Relaxed structures from a DFT study of these cases:
- rutile TiO2 with 2 Er for Ti and 1 O vacancy in 12 formula units; lowest arrangement found, stress-free
- anatase TiO2 with 2 Er for Ti and 1 O vacancy in 12 formula units; lowest arrangement found, stress-free
- α-PbO2-type TiO2 with 2 Er for Ti and 1 O vacancy in 12 formula units; lowest arrangement found, stress-free

They can include metastable forms, forms that only their symmetry keeps from distorting, and reference structures, such as a clean host or a free molecule. Many lattices were held, and may come from another functional. Learned potentials proposed many of the starting structures, and made any amorphous part.

A crystal, started in the rutile structure (Er2Ti10O23), loosely relaxed in PBEsol with the lattice free:
{"group": "Pm", "cell": {"a": 6.901, "b": 6.395, "c": 9.178, "beta": 90.63}, "sites": [["Er", "1a", 0.524, 0, 0.1704], ["Er", "1b", 0.0074, 0.5, 0.8279], ["O", "1a", 0.1728, 0, 0.4969], ["O", "1a", 0.1923, 0, 0.8341], ["O", "1a", 0.2017, 0, 0.1632], ["O", "1a", 0.8235, 0, 0.8319], ["O", "1a", 0.8372, 0, 0.1671], ["O", "1b", 0.2985, 0.5, 0.5028], ["O", "1b", 0.3236, 0.5, 0.8308], ["O", "1b", 0.3307, 0.5, 0.1695], ["O", "1b", 0.6884, 0.5, 0.5003], ["O", "1b", 0.6889, 0.5, 0.8252], ["O", "1b", 0.6998, 0.5, 0.1554], ["O", "2c", 0.0065, 0.296, 0.0197], ["O", "2c", 0.5028, 0.1911, 0.6644], ["O", "2c", 0.5056, 0.1979, 0.3642], ["O", "2c", 0.5136, 0.2016, 0.9752], ["O", "2c", 0.9823, 0.2836, 0.638], ["O", "2c", 0.9908, 0.2999, 0.3331], ["Ti", "1a", 0.0051, 0, 0.9999], ["Ti", "1a", 0.0288, 0, 0.6837], ["Ti", "1a", 0.0343, 0, 0.3061], ["Ti", "1a", 0.4386, 0, 0.5061], ["Ti", "1a", 0.5457, 0, 0.8285], ["Ti", "1b", 0.4608, 0.5, 0.3571], ["Ti", "1b", 0.488, 0.5, 0.0042], ["Ti", "1b", 0.5101, 0.5, 0.683], ["Ti", "1b", 0.9531, 0.5, 0.4909], ["Ti", "1b", 0.958, 0.5, 0.1667]]}

A crystal, started in the rutile structure (Er2Ti10O23), relaxed in PBEsol with the lattice free:
{"group": "Pm", "cell": {"a": 6.87, "b": 6.381, "c": 9.188, "beta": 90.17}, "sites": [["Er", "1a", 0.0238, 0, 0.8389], ["Er", "1b", 0.4992, 0.5, 0.8402], ["O", "1a", 0.3194, 0, 0.4992], ["O", "1a", 0.3406, 0, 0.8376], ["O", "1a", 0.6722, 0, 0.18], ["O", "1a", 0.6982, 0, 0.8323], ["O", "1a", 0.7026, 0, 0.5051], ["O", "1b", 0.1789, 0.5, 0.8465], ["O", "1b", 0.1904, 0.5, 0.1749], ["O", "1b", 0.1951, 0.5, 0.503], ["O", "1b", 0.7991, 0.5, 0.1789], ["O", "1b", 0.8129, 0.5, 0.4975], ["O", "1b", 0.8213, 0.5, 0.8336], ["O", "2c", 0.0062, 0.1919, 0.3332], ["O", "2c", 0.0141, 0.2018, 0.6457], ["O", "2c", 0.4872, 0.2987, 0.3361], ["O", "2c", 0.4877, 0.2833, 0.0309], ["O", "2c", 0.4988, 0.2946, 0.649], ["O", "2c", 0.9961, 0.2004, 0.0326], ["Ti", "1a", 0.0457, 0, 0.4974], ["Ti", "1a", 0.5071, 0, 0.6719], ["Ti", "1a", 0.5329, 0, 0.3646], ["Ti", "1a", 0.534, 0, 0.9855], ["Ti", "1a", 0.938, 0, 0.1793], ["Ti", "1b", 0.0056, 0.5, 0.9956], ["Ti", "1b", 0.4525, 0.5, 0.5002], ["Ti", "1b", 0.4575, 0.5, 0.1803], ["Ti", "1b", 0.9667, 0.5, 0.3246], ["Ti", "1b", 0.9764, 0.5, 0.6562]]}

A crystal, started in the rutile structure (Er2Ti10O23), relaxed in r2SCAN+rVV10 with the lattice free:
{"group": "Pm", "cell": {"a": 6.835, "b": 6.382, "c": 9.217, "beta": 90.22}, "sites": [["Er", "1a", 0.0235, 0, 0.8388], ["Er", "1b", 0.498, 0.5, 0.8402], ["O", "1a", 0.3187, 0, 0.4998], ["O", "1a", 0.3404, 0, 0.8363], ["O", "1a", 0.6736, 0, 0.1799], ["O", "1a", 0.6979, 0, 0.8332], ["O", "1a", 0.7045, 0, 0.5035], ["O", "1b", 0.1773, 0.5, 0.8455], ["O", "1b", 0.1911, 0.5, 0.1748], ["O", "1b", 0.1953, 0.5, 0.5027], ["O", "1b", 0.7976, 0.5, 0.1792], ["O", "1b", 0.8106, 0.5, 0.497], ["O", "1b", 0.8205, 0.5, 0.8341], ["O", "2c", 0.007, 0.1921, 0.333], ["O", "2c", 0.0128, 0.2022, 0.646], ["O", "2c", 0.4863, 0.2829, 0.0308], ["O", "2c", 0.487, 0.2984, 0.3362], ["O", "2c", 0.5002, 0.2945, 0.6492], ["O", "2c", 0.9975, 0.2004, 0.0324], ["Ti", "1a", 0.0425, 0, 0.4979], ["Ti", "1a", 0.5075, 0, 0.6715], ["Ti", "1a", 0.5324, 0, 0.364], ["Ti", "1a", 0.5328, 0, 0.986], ["Ti", "1a", 0.9405, 0, 0.1791], ["Ti", "1b", 0.0057, 0.5, 0.9965], ["Ti", "1b", 0.455, 0.5, 0.5005], ["Ti", "1b", 0.4601, 0.5, 0.1804], ["Ti", "1b", 0.9669, 0.5, 0.3255], ["Ti", "1b", 0.9761, 0.5, 0.6567]]}

A crystal, started in the rutile structure (2 Er, 23 O and 10 Ti atoms), relaxed in LDA with the lattice free:
35
Lattice="4.4521 4.4671 0.0037 4.7494 -4.7658 0.0095 -0.0126 0.0053 -9.1371" pbc="T T T"
Ti 4.799 -0.355 -8.989
Er 6.724 2.137 -7.651
Er 2.654 2.34 -7.677
O 4.995 3.457 -7.723
O 3.877 -3.833 -7.624
O 5.609 -1.116 -7.572
O 3.878 0.586 -7.645
Ti 4.669 -0.221 -6.132
Ti 4.672 -4.556 -6.029
O 1.478 1.277 -6.04
O 3.263 -1.444 -5.936
O 5.916 1.162 -5.882
O 3.185 3.186 -5.782
O 5.562 -1.176 -4.596
O 0.942 -0.872 -4.572
O 3.747 0.721 -4.567
Ti 2.396 2.036 -4.569
O 3.895 -3.77 -4.532
Ti 2.175 -2.154 -4.547
Ti 4.754 -0.288 -3.331
O 3.21 -1.401 -3.052
Ti 4.604 -4.613 -3.003
O 5.892 1.237 -3.05
O 1.452 1.314 -3.042
O 3.106 3.102 -3.046
O 3.876 -3.729 -1.606
Ti 6.68 -2.26 -1.631
Ti 2.208 -2.187 -1.622
O 5.381 -0.996 -1.641
O 0.919 -0.883 -1.572
O 7.814 -1.47 -0.396
O 5.821 1.152 -0.285
O 3.273 -1.359 -0.235
O 1.451 1.354 -0.198
Ti 4.783 -4.664 -0.014

A crystal, started in the columbite structure (Er2Ti10O23), loosely relaxed in PBEsol with the lattice free:
{"group": "P-1", "cell": {"a": 6.815, "b": 6.968, "c": 8.774, "alpha": 84.29, "beta": 90.0, "gamma": 64.05}, "sites": [["Er", "2i", 0.2368, 0.2463, 0.5089], ["O", "1b", 0, 0, 0.5], ["O", "2i", 0.0165, 0.8232, 0.0653], ["O", "2i", 0.0714, 0.5757, 0.365], ["O", "2i", 0.1606, 0.8393, 0.7742], ["O", "2i", 0.1612, 0.4647, 0.9131], ["O", "2i", 0.2385, 0.2184, 0.2136], ["O", "2i", 0.2802, 0.8208, 0.288], ["O", "2i", 0.3424, 0.4806, 0.6022], ["O", "2i", 0.3531, 0.1384, 0.7494], ["O", "2i", 0.3937, 0.8642, 0.0217], ["O", "2i", 0.4211, 0.4657, 0.1579], ["O", "2i", 0.4303, 0.8582, 0.5669], ["Ti", "2i", 0.1024, 0.0531, 0.1378], ["Ti", "2i", 0.1075, 0.5427, 0.1572], ["Ti", "2i", 0.258, 0.7509, 0.4896], ["Ti", "2i", 0.4237, 0.8527, 0.8139], ["Ti", "2i", 0.4264, 0.3556, 0.8199]]}

A crystal, started in the columbite structure (2 Er, 23 O and 10 Ti atoms), relaxed in PBEsol with the lattice free:
35
Lattice="4.5309 -0.0969 -4.9104 4.5461 5.4863 0.1227 4.8406 -5.6196 5.0872" pbc="T T T"
Ti 6.745 3.615 -3.644
O 5.5 -0.71 -2.831
O 5.668 2.122 -2.728
O 3.394 0.722 -1.951
O 7.854 3.295 -1.959
O 7.994 -2.114 -1.792
O 8.086 0.588 -1.764
Ti 6.737 1.713 -1.291
Ti 4.563 -1.088 -1.051
Ti 9.217 -0.957 -0.967
Ti 11.58 1.656 -0.92
Er 4.525 4.271 -0.828
O 5.637 0.448 -0.511
O 5.76 -2.18 -0.207
O 0.972 0.788 -0.237
O 10.422 -2.101 -0.095
O 10.226 0.627 -0.079
O 6.116 2.951 0.086
O 3.286 2.487 0.248
O 3.516 -0.756 0.489
O 8.016 -3.421 0.6
O 8.131 -0.606 0.697
O 12.662 -0.617 0.916
Er 4.674 1.136 1.29
Ti 9.152 -4.599 1.413
Ti 6.853 -1.818 1.456
Ti 2.304 -1.674 1.599
Ti 9.433 0.531 1.704
O 5.864 -3.484 2.233
O 5.699 -0.661 2.315
O 10.39 -0.791 2.396
O 6.145 2.163 2.436
O 7.864 -2.201 2.957
O 8.24 0.595 3.188
Ti 6.982 -3.747 3.802

A crystal, started in the columbite structure (2 Er, 23 O and 10 Ti atoms), loosely relaxed in r2SCAN+rVV10 with the lattice free:
35
Lattice="4.5309 -0.0801 -4.9178 4.5583 5.4943 0.1152 4.8257 -5.6119 5.1001" pbc="T T T"
Ti 4.316 1.033 -3.672
Ti 6.766 3.643 -3.646
O 5.503 -0.685 -2.828
O 5.665 2.15 -2.726
O 3.391 0.723 -1.954
O 7.869 3.304 -1.981
O 7.996 -2.099 -1.798
O 8.076 0.598 -1.77
Ti 6.732 1.719 -1.289
Ti 4.554 -1.069 -1.055
Ti 9.218 -0.944 -0.966
Ti 11.578 1.685 -0.926
Er 4.538 4.28 -0.854
O 5.634 0.464 -0.5
O 5.751 -2.166 -0.209
O 0.979 0.786 -0.234
O 10.417 -2.09 -0.097
O 10.224 0.645 -0.086
O 6.132 2.973 0.078
O 3.288 2.486 0.245
O 3.511 -0.742 0.489
O 8.006 -3.405 0.603
O 8.124 -0.583 0.695
O 12.664 -0.591 0.904
Er 4.67 1.15 1.306
Ti 6.853 -1.801 1.459
Ti 2.307 -1.666 1.6
Ti 9.428 0.567 1.698
O 5.847 -3.467 2.244
O 5.7 -0.651 2.323
O 10.39 -0.754 2.389
O 6.15 2.179 2.432
O 7.862 -2.195 2.955
O 8.235 0.608 3.188
Ti 6.962 -3.731 3.822

A crystal, started in the columbite structure (2 Er, 23 O and 10 Ti atoms), loosely relaxed in LDA with the lattice free:
35
Lattice="4.495 -0.0875 -4.8739 4.5211 5.4312 0.1225 4.787 -5.5399 5.0444" pbc="T T T"
Ti 4.284 1.009 -3.629
Ti 6.694 3.583 -3.619
O 5.443 -0.67 -2.816
O 5.621 2.117 -2.697
O 10.591 2.074 -2.454
O 7.807 3.264 -1.955
O 3.376 0.695 -1.922
O 7.93 -2.081 -1.784
O 8.024 0.584 -1.762
Ti 6.691 1.71 -1.275
Ti 4.508 -1.054 -1.058
Ti 9.141 -0.919 -0.97
Ti 11.485 1.666 -0.904
Er 4.491 4.229 -0.825
O 5.6 0.452 -0.508
O 5.715 -2.144 -0.215
O 0.964 0.775 -0.23
O 10.337 -2.075 -0.106
O 10.14 0.639 -0.081
O 6.082 2.934 0.091
O 3.272 2.464 0.238
O 3.489 -0.732 0.485
O 7.94 -3.354 0.596
O 8.06 -0.572 0.683
O 12.547 -0.574 0.904
Er 4.646 1.14 1.28
Ti 6.794 -1.785 1.425
Ti 2.286 -1.638 1.59
Ti 9.344 0.553 1.689
O 5.802 -3.423 2.212
O 5.653 -0.636 2.296
O 10.306 -0.755 2.376
O 7.798 -2.166 2.925
O 8.174 0.594 3.171
Ti 6.906 -3.681 3.776
